Relaxed structures from a DFT study of interstitial H in amorphous In-Sn-Zn oxide (In:Sn:Zn = 3:1:2)

They can include metastable forms and reference structures, such as a clean host or a free molecule. Learned potentials proposed many of the starting structures, and made any amorphous part.

A periodic cell (HIn30O85Sn10Zn20, charge +1), relaxed in r2SCAN:
146
Lattice="12.2497 0 0 0 12.2497 0 0 0 12.2497" pbc="T T T"
In 2.152 6.255 0.108
O 2.111 8.509 0.105
O 5.264 8.622 0.229
O 9.332 5.871 0.302
In 11.349 6.333 0.312
O 10.044 11.165 0.331
In 5.258 6.341 0.646
In 7.473 12.232 0.718
O 8.944 1.485 0.792
In 9.56 3.555 0.806
O 5.422 4.116 0.793
O 8.136 8.628 0.956
Sn 10.003 9.314 1.148
O 2.552 11.501 1.173
O 5.507 11.463 1.364
O 4.056 1.536 1.529
O 1.442 2.554 1.471
In 3.499 3.506 1.515
O 0.6 5.582 1.622
In 10.707 0.733 1.665
O 3.489 6.019 1.675
Zn 8.465 6.663 1.918
O 10.802 7.615 1.911
Zn 5.383 9.62 1.906
In 1.969 9.655 1.911
O 11.029 2.835 2.223
O 0.105 11.83 2.245
O 6.497 6.282 2.293
Zn 6.646 4.209 2.371
O 8.553 4.369 2.445
In 1.775 0.79 2.627
Sn 0.466 3.887 2.752
O 3.727 9.207 2.896
O 7.442 12.186 2.925
O 9.816 10.065 3.032
In 5.287 0.583 3.07
O 5.872 2.665 3.355
O 2.628 4.1 3.4
O 0.564 9.285 3.415
Zn 11.726 7.552 3.548
O 6.391 9.155 3.639
In 3.126 6.12 3.697
Zn 7.987 10.348 3.753
O 10.326 0.529 3.922
O 8.75 6.874 3.907
O 3.315 1.042 4.023
O 0.797 2.289 4.049
In 11.523 10.967 4.031
In 6.648 7.069 4.246
O 1.27 6.74 4.276
O 11.463 4.534 4.371
In 9.216 4.806 4.397
Zn 8.438 0.656 4.471
O 4.535 7.231 4.746
O 5.016 11.405 4.739
In 11.115 2.262 4.849
Sn 4.623 9.342 4.755
O 6.812 4.952 4.864
Zn 1.621 8.522 4.955
O 0.923 11.911 4.954
O 9.109 2.784 5.193
Sn 6.112 3.104 5.248
In 2.521 2.581 5.3
Zn 2.997 11.832 5.305
O 11.182 7.55 5.401
O 2.821 9.882 5.508
O 8.161 11.086 5.589
O 6.884 1.26 5.739
Zn 0.273 5.696 5.702
Zn 9.248 7.527 5.873
O 4.366 3.226 6.165
O 1.921 4.413 6.159
O 7.268 7.7 6.32
O 9.16 5.563 6.409
O 11.372 10.73 6.455
In 6.187 11.575 6.519
O 2.428 0.85 6.802
O 12.094 2.023 6.759
O 5.043 9.584 6.784
O 1.524 8.016 6.894
Sn 0.564 12.226 6.902
Zn 3.615 5.006 6.99
In 7.089 5.662 6.995
In 11.809 8.749 6.986
O 6.815 3.535 7.145
In 8.401 2.152 7.152
O 9.815 0.676 7.384
In 9.311 10.871 7.441
Zn 3.098 9.303 7.504
O 5.072 6.01 7.615
O 9.754 8.653 7.625
O 12.149 5.562 7.701
Zn 6.526 8.819 7.826
Zn 1.14 3.912 7.883
Zn 10.235 5.189 7.9
O 5.041 0.333 8.153
O 7.268 10.708 8.191
O 1.956 10.932 8.168
In 5.428 2.502 8.371
O 9.71 3.332 8.474
Sn 11.101 1.864 8.587
O 2.504 5.205 8.716
O 3.377 2.546 8.819
In 1.402 6.941 8.765
O 0.042 0.279 8.86
H 1.438 10.598 8.927
In 3.023 0.463 8.985
O 7.289 1.522 8.978
O 7.476 5.709 9.024
O 12.139 8.436 9.109
O 2.774 8.473 9.282
O 0.256 3.168 9.497
O 10.029 10.489 9.534
In 5.51 6.284 9.634
O 10.239 6.123 9.727
O 5.806 8.495 9.725
Sn 10.219 8.453 9.658
In 6.377 11.892 9.774
O 5.455 3.962 10.006
Zn 11.723 4.881 10.123
O 10.055 1.169 10.195
Zn 8.562 2.357 10.157
In 3.404 4.096 10.198
O 8.478 7.954 10.33
O 4.295 11.15 10.505
Sn 8.463 5.797 10.721
In 3.926 9.047 10.841
Sn 10.981 11.736 10.774
O 0.618 6.431 10.932
O 0.447 10.685 10.916
O 2.47 1.051 11.022
O 3.954 6.324 11.108
Zn 0.62 8.793 11.06
O 8.165 3.796 11.339
O 7.294 10.777 11.349
Sn 7.054 8.769 11.445
O 6.146 1.108 11.542
O 6.756 6.575 11.501
Zn 6.24 3.084 11.603
In 0.752 2.641 11.669
O 10.936 8.445 11.673
O 2.372 4.09 11.923
O 11.342 4.075 11.889
O 11.97 0.851 12.036
Zn 1.36 11.955 11.975
In 4.208 0.21 12.201

A periodic cell (HIn30O85Sn10Zn20, charge +1), relaxed in HSE06:
146
Lattice="12.2497 0 0 0 12.2497 0 0 0 12.2497" pbc="T T T"
In 2.149 6.261 0.097
O 2.115 8.505 0.101
O 5.29 8.603 0.245
O 9.328 5.873 0.323
In 11.339 6.343 0.318
O 10.14 11.156 0.333
In 5.258 6.335 0.662
In 7.475 12.243 0.743
O 8.973 1.466 0.787
In 9.541 3.557 0.824
O 5.396 4.115 0.848
O 8.157 8.631 0.963
Sn 10.015 9.318 1.143
O 2.537 11.49 1.079
O 1.426 2.59 1.435
O 5.509 11.483 1.389
O 3.987 1.521 1.516
In 3.468 3.507 1.481
In 10.75 0.745 1.637
O 0.586 5.561 1.599
O 3.474 6.058 1.664
Zn 8.45 6.675 1.932
O 10.814 7.634 1.906
Zn 5.391 9.628 1.91
In 1.987 9.672 1.88
O 11.045 2.842 2.161
O 6.486 6.276 2.313
O 0.144 11.886 2.256
Zn 6.631 4.208 2.425
In 1.84 0.814 2.501
O 8.544 4.34 2.465
Sn 0.452 3.892 2.747
O 3.728 9.282 2.9
O 7.449 12.175 2.926
O 9.84 10.071 3.022
In 5.271 0.572 3.076
O 5.906 2.607 3.37
O 2.595 4.119 3.352
O 0.587 9.31 3.385
Zn 11.725 7.591 3.554
In 3.106 6.123 3.679
O 6.393 9.146 3.66
Zn 7.999 10.35 3.764
O 10.334 0.541 3.903
O 8.725 6.845 3.924
O 3.279 1.014 3.992
O 0.784 2.284 4.01
In 11.542 10.996 3.987
O 1.27 6.754 4.278
In 6.629 7.052 4.266
O 11.445 4.516 4.353
In 9.196 4.784 4.41
Zn 8.443 0.658 4.466
O 4.515 7.247 4.705
In 11.125 2.25 4.846
Sn 4.631 9.36 4.752
O 5.019 11.422 4.753
O 6.805 4.911 4.876
Zn 1.615 8.542 4.952
O 0.89 11.866 5.006
O 9.126 2.769 5.213
In 2.487 2.58 5.251
Sn 6.096 3.073 5.258
Zn 2.947 11.825 5.275
O 11.165 7.561 5.405
O 2.84 9.878 5.511
O 8.159 11.088 5.606
Zn 0.261 5.691 5.688
O 6.892 1.259 5.766
Zn 9.229 7.497 5.887
O 4.313 3.292 6.001
O 1.87 4.382 6.154
O 7.238 7.651 6.334
O 9.127 5.537 6.417
O 11.346 10.729 6.519
In 6.192 11.576 6.526
O 2.39 0.876 6.774
O 12.051 1.982 6.755
O 5.056 9.595 6.772
O 1.486 8.062 6.896
Sn 0.534 12.213 6.921
Zn 3.609 4.909 7.019
In 7.066 5.629 7.018
In 11.768 8.75 6.996
In 8.399 2.149 7.161
O 6.775 3.499 7.162
O 9.783 0.67 7.436
Zn 3.083 9.333 7.506
In 9.304 10.87 7.458
O 9.724 8.647 7.647
O 12.118 5.58 7.704
O 5.065 5.935 7.668
Zn 6.517 8.814 7.826
Zn 1.094 3.942 7.876
Zn 10.204 5.186 7.914
O 5.063 0.349 8.192
O 7.261 10.707 8.198
O 1.977 10.98 8.173
In 5.519 2.497 8.506
O 9.704 3.315 8.479
Sn 11.09 1.857 8.592
O 3.452 2.643 8.712
O 2.46 5.226 8.718
In 1.401 6.972 8.738
O 0.04 0.293 8.862
In 3.036 0.569 8.862
H 1.476 10.666 8.947
O 7.323 1.495 9.027
O 7.478 5.674 9.05
O 12.109 8.406 9.106
O 2.775 8.482 9.287
O 0.238 3.173 9.495
O 10.031 10.485 9.552
O 10.214 6.125 9.737
In 5.531 6.271 9.662
O 5.83 8.461 9.741
Sn 10.205 8.456 9.67
In 6.386 11.841 9.805
O 5.441 3.952 10.093
Zn 11.731 4.923 10.102
O 10.099 1.167 10.223
Zn 8.595 2.336 10.201
In 3.389 4.114 10.166
O 8.48 7.944 10.363
O 4.434 11.054 10.579
Sn 8.464 5.792 10.745
In 3.952 9.009 10.843
Sn 11.012 11.726 10.767
O 2.618 1.017 10.9
O 0.609 6.441 10.949
O 0.467 10.68 10.853
O 3.962 6.329 11.114
Zn 0.62 8.79 11.05
O 8.168 3.791 11.363
O 7.341 10.768 11.391
O 6.761 6.559 11.525
Sn 7.064 8.765 11.467
O 6.17 1.108 11.579
In 0.662 2.72 11.687
Zn 6.248 3.088 11.674
O 10.935 8.45 11.673
Zn 1.443 11.985 11.804
O 2.357 4.088 11.882
O 11.293 4.107 11.863
O 12.045 0.856 11.998
In 4.245 0.188 12.181

A periodic cell (In30O85Sn10Zn20), relaxed in r2SCAN:
145
Lattice="12.2497 0 0 0 12.2497 0 0 0 12.2497" pbc="T T T"
In 2.15 6.261 0.02
O 2.11 8.535 0.031
In 11.317 6.407 0.209
O 9.269 5.916 0.307
O 5.33 8.642 0.254
O 9.964 11.22 0.309
In 5.251 6.414 0.694
In 7.535 12.188 0.667
O 8.92 1.536 0.786
In 9.464 3.631 0.797
O 5.432 4.205 0.805
O 8.151 8.642 0.922
Sn 10.021 9.337 1.088
O 2.534 11.625 1.151
O 4.379 1.652 1.33
O 5.558 11.447 1.333
O 1.526 2.52 1.529
In 3.506 3.494 1.47
O 0.554 5.5 1.493
In 10.663 0.771 1.646
O 3.448 6.027 1.645
In 1.952 9.713 1.785
O 11.176 2.899 1.887
Zn 8.478 6.758 1.934
O 10.774 7.617 1.883
Zn 5.412 9.626 1.907
O 0.005 11.803 2.191
O 6.517 6.317 2.328
Zn 6.646 4.247 2.371
O 8.56 4.355 2.505
In 1.625 0.732 2.704
Sn 0.48 3.929 2.791
O 3.71 9.248 2.83
O 7.482 12.178 2.886
In 5.319 0.62 2.986
O 9.819 10.069 2.994
O 0.564 9.305 3.337
O 5.95 2.671 3.36
O 2.628 4.108 3.374
Zn 11.698 7.596 3.518
O 6.395 9.158 3.646
In 3.135 6.122 3.675
Zn 7.992 10.346 3.71
O 3.328 1.067 3.847
O 10.334 0.615 3.906
O 8.768 6.911 3.942
In 11.491 10.968 4.018
O 0.742 2.319 4.056
O 1.253 6.733 4.184
In 6.658 7.081 4.29
O 11.445 4.529 4.357
In 9.216 4.838 4.437
Zn 8.45 0.651 4.453
O 4.528 7.249 4.71
Sn 4.593 9.357 4.709
O 5.032 11.428 4.692
O 6.847 4.968 4.906
Zn 1.622 8.511 4.867
O 0.877 11.966 4.873
In 11.145 2.235 5.022
In 2.564 2.607 5.215
Zn 3.044 11.857 5.201
O 9.159 2.841 5.264
Sn 6.162 3.103 5.251
O 11.229 7.521 5.4
O 2.782 9.898 5.403
O 8.22 11.074 5.549
O 6.946 1.253 5.731
Zn 0.291 5.732 5.675
Zn 9.264 7.544 5.919
O 4.38 3.293 6.051
O 1.923 4.455 6.096
O 7.249 7.685 6.354
O 11.436 10.709 6.416
O 9.138 5.594 6.452
In 6.24 11.526 6.465
O 2.473 0.904 6.559
O 5.009 9.582 6.744
O 12.205 2.131 6.867
O 1.583 7.933 6.851
Sn 0.717 12.143 6.918
Zn 3.603 4.935 7.03
In 11.88 8.741 6.982
In 7.057 5.664 7.052
In 8.434 2.148 7.186
O 6.802 3.509 7.166
O 9.901 0.692 7.314
In 9.379 10.868 7.418
Zn 3.001 9.35 7.47
O 9.802 8.659 7.589
O 12.153 5.495 7.71
O 5.031 5.992 7.654
Zn 1.076 3.803 7.757
Zn 6.448 8.78 7.845
Zn 10.222 5.149 7.9
O 2.035 10.968 7.974
O 5.16 0.249 8.107
O 7.331 10.655 8.14
In 5.456 2.437 8.394
O 3.376 2.281 8.517
O 9.757 3.305 8.508
Sn 11.16 1.836 8.638
In 1.461 6.806 8.732
O 2.521 5.007 8.782
O 0.044 0.217 8.86
In 3.161 0.183 8.931
O 7.341 1.508 8.966
O 7.35 5.487 9.094
O 12.145 8.347 9.061
O 2.593 8.517 9.351
O 10.092 10.466 9.516
O 0.326 3.131 9.571
In 5.354 6.007 9.712
O 10.195 6.132 9.688
O 5.789 8.425 9.699
Sn 10.236 8.423 9.652
In 6.465 11.83 9.731
Zn 11.764 4.902 9.982
In 3.014 3.404 10.14
O 5.14 3.781 10.092
O 10.025 1.115 10.176
Zn 8.556 2.332 10.225
O 8.441 7.918 10.219
O 4.338 11.052 10.463
Zn 0.977 9.032 10.622
Sn 8.429 5.782 10.711
In 3.975 8.899 10.829
Sn 11.008 11.726 10.778
O 2.73 1.099 10.902
O 0.613 6.36 10.853
O 3.951 6.601 11.156
O 0.428 10.734 11.192
O 7.341 10.722 11.303
O 8.072 3.784 11.353
Sn 7.058 8.719 11.393
O 6.245 1.045 11.462
O 6.722 6.548 11.492
O 10.895 8.456 11.638
Zn 6.135 3.029 11.66
O 11.108 4.224 11.727
O 2.311 4.084 11.906
Zn 1.438 12.208 11.871
O 11.979 0.943 12.003
In 0.421 2.901 11.998
In 4.289 0.157 12.155

A periodic cell (HIn30O85Sn10Zn20, charge -1), relaxed in r2SCAN:
146
Lattice="12.2497 0 0 0 12.2497 0 0 0 12.2497" pbc="T T T"
In 2.125 6.12 0.141
O 9.601 5.866 0.239
O 5.332 8.525 0.212
In 11.584 6.801 0.327
O 9.845 11.229 0.36
In 5.298 6.298 0.639
In 7.485 12.206 0.68
O 8.88 1.54 0.845
In 9.662 3.594 0.803
O 5.479 4.089 0.791
O 1.205 7.893 0.813
O 8.086 8.612 0.977
Sn 9.909 9.372 1.184
O 5.499 11.393 1.316
O 4.26 1.544 1.43
O 2.497 11.473 1.378
O 1.482 2.41 1.531
O 0.49 5.373 1.54
In 3.538 3.436 1.551
In 10.611 0.731 1.713
O 3.539 5.887 1.665
Zn 8.613 6.605 1.914
In 1.891 9.499 1.87
Zn 5.341 9.555 1.853
O 10.623 7.65 2.007
O 10.999 2.769 2.319
Zn 6.718 4.186 2.344
O 6.569 6.257 2.27
O 12.203 11.766 2.265
O 8.629 4.443 2.425
Sn 0.46 3.798 2.738
In 1.627 0.667 2.8
O 3.702 9.078 2.849
O 7.416 12.168 2.906
In 5.294 0.569 3.021
O 9.743 10.11 3.058
O 5.912 2.671 3.357
O 2.646 4.065 3.417
Zn 11.735 7.576 3.526
O 0.516 9.305 3.518
O 6.37 9.113 3.615
In 3.118 6.111 3.655
Zn 7.92 10.33 3.746
O 10.292 0.515 4
O 3.346 1.064 3.973
O 8.751 6.868 3.959
O 0.793 2.275 4.104
In 11.474 10.942 4.097
O 1.267 6.729 4.236
In 6.657 7.031 4.224
O 11.474 4.499 4.396
In 9.26 4.82 4.423
Zn 8.411 0.619 4.476
O 4.54 7.183 4.742
Sn 4.612 9.301 4.704
O 5.029 11.376 4.694
In 11.1 2.254 4.884
O 6.844 4.947 4.885
O 0.964 11.917 4.907
Zn 1.615 8.505 4.96
O 9.102 2.816 5.213
In 2.566 2.6 5.282
Sn 6.15 3.097 5.25
Zn 3.072 11.853 5.295
O 11.166 7.496 5.38
O 2.832 9.885 5.433
O 8.147 11.045 5.583
O 6.914 1.246 5.727
Zn 0.294 5.679 5.669
Zn 9.239 7.519 5.893
O 4.405 3.235 6.182
O 1.958 4.417 6.161
O 7.265 7.684 6.329
O 9.196 5.556 6.449
O 11.414 10.708 6.416
In 6.194 11.549 6.491
O 2.488 0.895 6.746
O 5.042 9.557 6.745
O 12.105 1.948 6.753
O 1.549 8.001 6.897
In 11.802 8.695 6.926
Sn 0.665 12.179 6.902
Zn 3.644 5.042 6.982
In 7.133 5.649 7.02
O 6.841 3.522 7.15
In 8.429 2.148 7.168
O 9.81 0.647 7.38
Zn 3.09 9.33 7.422
In 9.324 10.849 7.435
O 12.189 5.598 7.641
O 5.119 6.005 7.642
O 9.766 8.668 7.626
Zn 6.519 8.799 7.815
Zn 1.139 3.948 7.881
Zn 10.304 5.18 7.928
O 5.107 0.355 8.052
O 2.007 10.937 8.084
O 7.275 10.682 8.177
In 5.442 2.497 8.367
O 9.768 3.304 8.474
Sn 11.15 1.81 8.589
O 2.553 5.204 8.699
O 0.053 0.199 8.849
O 3.428 2.445 8.939
In 1.357 6.9 8.852
In 3.087 0.369 8.969
O 7.33 1.554 8.997
O 7.536 5.633 9.05
O 12.143 8.485 9.028
O 2.697 8.566 9.28
O 0.31 3.118 9.437
O 10.026 10.511 9.534
Zn 1.204 9.917 9.582
O 10.319 6.119 9.713
In 5.574 6.211 9.671
O 5.792 8.45 9.714
Sn 10.263 8.498 9.708
In 6.439 11.927 9.74
O 5.473 3.945 10.013
O 10.054 1.137 10.18
Zn 8.632 2.408 10.167
In 3.413 4.097 10.207
O 8.464 7.941 10.218
Zn 11.685 4.754 10.302
O 4.393 11.266 10.358
Sn 8.569 5.8 10.733
O 0.659 6.209 10.846
In 4.023 9.145 10.781
Sn 10.918 11.72 10.853
O 2.396 0.873 11.077
O 3.957 6.25 11.115
O 0.324 10.595 11.084
O 7.277 10.732 11.311
O 8.201 3.819 11.362
Sn 7.097 8.722 11.437
O 6.183 1.075 11.515
O 6.834 6.53 11.507
Zn 6.282 3.046 11.61
In 0.834 2.464 11.68
O 10.726 8.565 11.71
O 11.334 3.646 11.799
O 2.419 3.954 11.954
H 2.791 9.557 12.005
O 11.926 0.754 12.117
In 4.184 0.153 12.185
Zn 1.287 11.82 12.167

A periodic cell (HIn30O85Sn10Zn20, charge -1), relaxed in HSE06:
146
Lattice="12.2497 0 0 0 12.2497 0 0 0 12.2497" pbc="T T T"
In 2.127 6.122 0.132
O 9.612 5.865 0.242
O 5.337 8.525 0.201
In 11.594 6.816 0.339
O 9.87 11.216 0.363
In 5.304 6.29 0.64
In 7.473 12.216 0.686
O 8.892 1.525 0.845
In 9.665 3.591 0.807
O 5.468 4.086 0.815
O 1.223 7.895 0.82
O 8.09 8.619 0.969
Sn 9.904 9.37 1.186
O 5.489 11.409 1.314
O 4.239 1.542 1.432
O 2.473 11.458 1.365
O 1.477 2.419 1.519
In 3.523 3.434 1.533
O 0.493 5.368 1.529
O 3.538 5.916 1.649
In 10.621 0.737 1.708
Zn 5.332 9.563 1.843
Zn 8.613 6.588 1.92
In 1.892 9.497 1.882
O 10.627 7.663 2.005
O 11.007 2.769 2.305
O 6.565 6.25 2.275
O 12.201 11.797 2.288
Zn 6.712 4.181 2.369
O 8.631 4.427 2.429
Sn 0.457 3.799 2.725
In 1.632 0.678 2.771
O 3.702 9.113 2.851
O 7.404 12.165 2.898
In 5.281 0.569 3.018
O 9.752 10.112 3.052
O 5.929 2.645 3.377
O 2.632 4.082 3.383
Zn 11.722 7.603 3.542
O 0.517 9.32 3.52
In 3.104 6.119 3.628
O 6.368 9.105 3.623
Zn 7.921 10.331 3.748
O 10.287 0.522 3.997
O 3.328 1.056 3.959
O 8.736 6.838 3.964
O 0.793 2.281 4.086
In 11.477 10.959 4.096
O 1.274 6.737 4.244
In 6.648 7.016 4.227
O 11.471 4.494 4.378
In 9.255 4.806 4.428
Zn 8.404 0.616 4.469
O 4.53 7.19 4.704
Sn 4.62 9.309 4.696
O 5.031 11.386 4.696
In 11.107 2.251 4.868
O 6.833 4.928 4.899
O 0.961 11.912 4.921
Zn 1.608 8.513 4.969
O 9.123 2.819 5.228
In 2.555 2.593 5.268
Sn 6.14 3.086 5.262
Zn 3.06 11.851 5.287
O 11.149 7.514 5.389
O 2.849 9.877 5.43
O 8.139 11.046 5.59
O 6.924 1.255 5.739
Zn 0.302 5.664 5.66
Zn 9.227 7.497 5.9
O 4.388 3.25 6.132
O 1.943 4.389 6.164
O 7.253 7.654 6.331
O 11.412 10.707 6.417
O 9.18 5.54 6.455
In 6.196 11.555 6.489
O 2.48 0.904 6.74
O 12.076 1.917 6.735
O 5.053 9.563 6.726
O 1.515 8.029 6.907
In 11.774 8.7 6.936
Sn 0.668 12.18 6.898
Zn 3.646 4.999 6.998
In 7.125 5.632 7.034
In 8.431 2.149 7.166
O 6.825 3.504 7.16
O 9.783 0.639 7.406
Zn 3.084 9.337 7.415
In 9.319 10.853 7.44
O 12.183 5.608 7.636
O 9.754 8.684 7.649
O 5.122 5.972 7.668
Zn 6.519 8.805 7.804
Zn 1.12 3.963 7.889
Zn 10.297 5.176 7.935
O 5.128 0.363 8.056
O 2.028 10.959 8.087
O 7.272 10.691 8.175
In 5.483 2.489 8.422
O 9.773 3.282 8.465
Sn 11.15 1.791 8.576
O 2.536 5.207 8.705
O 0.056 0.196 8.82
In 1.347 6.907 8.848
In 3.108 0.384 8.95
O 3.47 2.451 8.942
O 7.345 1.55 9.018
O 12.125 8.477 9.031
O 7.539 5.645 9.063
O 2.701 8.56 9.273
O 0.293 3.106 9.429
Zn 1.202 9.915 9.56
O 10.023 10.519 9.55
O 10.309 6.097 9.724
In 5.585 6.213 9.682
O 5.801 8.448 9.721
Sn 10.26 8.519 9.725
In 6.451 11.922 9.746
O 5.475 3.947 10.036
O 10.086 1.131 10.183
Zn 8.668 2.411 10.165
In 3.419 4.108 10.199
O 8.479 7.942 10.249
Zn 11.685 4.751 10.322
O 4.415 11.279 10.357
Sn 8.573 5.805 10.745
In 4.035 9.162 10.761
O 0.659 6.216 10.853
Sn 10.918 11.716 10.871
O 2.417 0.877 11.06
O 3.97 6.226 11.115
O 0.318 10.604 11.057
O 7.276 10.732 11.323
O 8.215 3.822 11.364
Sn 7.098 8.723 11.442
O 6.188 1.079 11.527
O 6.84 6.531 11.514
Zn 6.294 3.06 11.629
In 0.828 2.461 11.679
O 10.731 8.567 11.719
O 11.333 3.628 11.806
O 2.419 3.948 11.935
H 2.789 9.572 11.957
O 11.941 0.747 12.116
Zn 1.309 11.818 12.122
In 4.196 0.167 12.176

A periodic cell (In30O85Sn10Zn20), relaxed in r2SCAN:
145
Lattice="12.2497 0 0 0 12.2497 0 0 0 12.2497" pbc="T T T"
In 2.133 6.149 0.112
O 9.584 5.874 0.239
O 5.253 8.602 0.181
In 11.585 6.822 0.285
O 9.808 11.228 0.38
In 5.274 6.316 0.646
O 1.364 8.053 0.6
In 7.47 12.205 0.686
O 8.868 1.532 0.83
In 9.632 3.587 0.793
O 5.455 4.093 0.769
O 8.048 8.605 0.974
Sn 9.878 9.362 1.187
O 2.5 11.387 1.275
O 5.506 11.401 1.333
O 4.204 1.52 1.426
O 1.464 2.43 1.497
In 3.528 3.434 1.531
O 0.507 5.449 1.542
In 10.604 0.733 1.72
O 3.522 5.884 1.655
Zn 8.59 6.578 1.9
Zn 5.332 9.575 1.873
O 10.67 7.666 1.977
In 1.833 9.5 1.965
O 12.223 11.744 2.244
O 10.993 2.782 2.297
Zn 6.688 4.181 2.33
O 6.548 6.259 2.264
O 8.597 4.429 2.414
Sn 0.449 3.826 2.713
In 1.629 0.675 2.751
O 3.689 9.083 2.849
O 7.407 12.183 2.918
In 5.282 0.57 3.025
O 9.722 10.094 3.061
O 5.882 2.67 3.348
O 2.624 4.059 3.394
Zn 11.682 7.543 3.555
O 6.357 9.112 3.617
O 0.47 9.273 3.561
In 3.112 6.094 3.653
Zn 7.901 10.344 3.754
O 3.321 1.038 3.945
O 8.756 6.856 3.934
O 10.285 0.516 3.969
O 0.781 2.276 4.065
In 11.45 10.941 4.088
O 1.257 6.713 4.236
In 6.655 7.028 4.218
O 11.453 4.5 4.374
In 9.226 4.8 4.413
Zn 8.398 0.639 4.481
O 4.532 7.171 4.732
Sn 4.595 9.286 4.709
O 5.01 11.365 4.706
In 11.093 2.26 4.857
O 6.837 4.937 4.878
O 0.94 11.918 4.877
Zn 1.602 8.462 4.988
O 9.076 2.782 5.193
Sn 6.128 3.093 5.244
In 2.542 2.583 5.265
Zn 3.045 11.83 5.27
O 11.16 7.461 5.407
O 2.804 9.865 5.414
O 8.129 11.061 5.585
O 6.868 1.239 5.747
Zn 0.269 5.66 5.665
Zn 9.228 7.5 5.893
O 1.942 4.408 6.148
O 4.38 3.218 6.166
O 7.257 7.666 6.31
O 9.172 5.535 6.441
O 11.394 10.708 6.401
In 6.165 11.537 6.502
O 2.476 0.87 6.713
O 12.095 1.972 6.732
O 5.008 9.533 6.755
O 1.545 8 6.935
In 11.783 8.702 6.924
Sn 0.645 12.185 6.864
Zn 3.624 5.027 6.973
In 7.114 5.636 7.021
In 8.41 2.141 7.166
O 6.812 3.51 7.151
O 9.805 0.647 7.369
Zn 3.063 9.335 7.417
In 9.302 10.854 7.426
O 12.167 5.584 7.641
O 5.099 5.986 7.635
O 9.739 8.674 7.617
Zn 6.521 8.779 7.787
Zn 1.105 3.936 7.852
Zn 10.277 5.171 7.923
O 5.056 0.283 8.137
O 1.974 10.912 8.053
O 7.251 10.672 8.172
In 5.421 2.453 8.352
O 9.753 3.292 8.47
Sn 11.144 1.803 8.574
O 2.536 5.205 8.704
O 0.086 0.22 8.816
O 3.387 2.398 8.845
In 1.309 6.885 8.861
In 3.012 0.331 8.973
O 7.301 1.534 8.992
O 12.106 8.48 9.021
O 7.51 5.582 9.061
O 0.303 3.121 9.44
O 2.6 8.591 9.352
O 9.999 10.52 9.53
Zn 1.124 9.955 9.551
In 5.547 6.138 9.669
O 10.293 6.107 9.706
O 5.841 8.392 9.663
Sn 10.232 8.506 9.697
In 6.4 11.885 9.754
O 5.379 3.923 10.02
Zn 8.613 2.407 10.148
In 3.311 3.971 10.145
O 10.047 1.141 10.168
O 8.451 7.921 10.222
Zn 11.648 4.747 10.286
O 4.262 11.076 10.465
Sn 8.547 5.797 10.737
In 4.062 8.925 10.7
O 0.628 6.202 10.846
Sn 10.86 11.718 10.879
O 2.386 0.896 11.055
O 3.943 6.494 11.109
O 0.28 10.612 11.072
O 7.269 10.723 11.306
O 8.164 3.809 11.356
Sn 7.082 8.717 11.424
O 6.125 1.043 11.494
O 6.803 6.54 11.515
Zn 6.247 3.024 11.599
In 0.793 2.476 11.673
O 10.7 8.58 11.701
O 11.317 3.671 11.808
O 2.414 3.991 11.933
O 11.894 0.762 12.119
Zn 1.254 11.838 12.137
In 4.159 0.106 12.193
